Relaxed surfaces of Sr2FeWO6 (P21/c)

Miller indices refer to the conventional cell with roughly a = 5.6 Å, b = 5.6 Å, c = 9.7 Å, beta = 125.4°. A slab's termination, or an adsorbate's site, needn't be the most stable one. Unless it was free, the lattice is the bulk crystal's, which may come from another functional.

A (10-1) slab (8 Fe, 48 O, 16 Sr and 8 W atoms), relaxed in r2SCAN+U with the first 40 atoms held:
80
Lattice="5.6738 0 0 0 15.7076 0 0 0 26.9033" pbc="T T F"
O 1.644 0.268 9.409
O 1.644 8.122 9.409
O 1.494 3.712 9.592
O 1.494 11.566 9.592
O 0.033 5.847 10.433
O 0.033 13.701 10.433
Fe 0 0.024 10.776
Sr 2.976 1.978 10.75
W 0 3.951 10.776
Sr 2.698 5.924 10.802
Fe 0 7.878 10.776
Sr 2.976 9.832 10.75
W 0 11.805 10.776
Sr 2.698 13.778 10.802
O 5.641 2.055 11.119
O 5.641 9.909 11.119
O 4.18 4.19 11.96
O 4.18 12.044 11.96
O 4.029 7.634 12.143
O 4.029 15.488 12.143
O 1.192 4.207 12.256
O 1.192 12.061 12.256
O 1.343 7.651 12.439
O 1.343 15.505 12.439
O 2.804 1.932 13.281
O 2.804 9.786 13.281
W 2.837 0.036 13.623
Sr 0.139 2.009 13.649
Fe 2.837 3.963 13.623
Sr 5.534 5.917 13.598
W 2.837 7.89 13.623
Sr 0.139 9.863 13.649
Fe 2.837 11.817 13.623
Sr 5.534 13.771 13.598
O 2.87 5.994 13.966
O 2.87 13.848 13.966
O 4.331 0.276 14.807
O 4.331 8.129 14.807
O 4.481 3.72 14.991
O 4.481 11.573 14.991
O 4.241 7.787 6.691
O 4.241 15.641 6.69
O 1.371 7.759 6.785
O 1.371 15.613 6.785
O 2.827 2.039 7.709
O 2.827 9.893 7.709
W 2.839 0.1 7.797
W 2.839 7.954 7.797
Sr 0.059 1.762 8.014
Sr 5.591 6.156 8.007
Sr 0.059 9.616 8.014
Sr 5.59 14.01 8.007
Fe 2.866 3.966 8.142
Fe 2.866 11.82 8.143
O 2.856 5.911 8.157
O 2.856 13.765 8.156
O 4.567 3.721 9.201
O 4.567 11.575 9.201
O 4.305 0.195 9.266
O 4.305 8.049 9.267
O 1.468 3.793 15.133
O 1.468 11.646 15.133
O 1.729 0.266 15.198
O 1.729 8.12 15.198
O 0.02 5.93 16.243
O 0.019 13.784 16.243
Fe 0.029 0.021 16.257
Fe 0.029 7.875 16.257
Sr 2.896 2.225 16.386
Sr 2.753 5.685 16.392
Sr 2.896 10.079 16.386
Sr 2.754 13.539 16.392
W 0.002 3.887 16.602
W 0.002 11.741 16.602
O 5.664 1.948 16.691
O 5.664 9.802 16.691
O 4.208 4.082 17.614
O 4.208 11.936 17.614
O 1.404 4.054 17.709
O 1.404 11.908 17.709
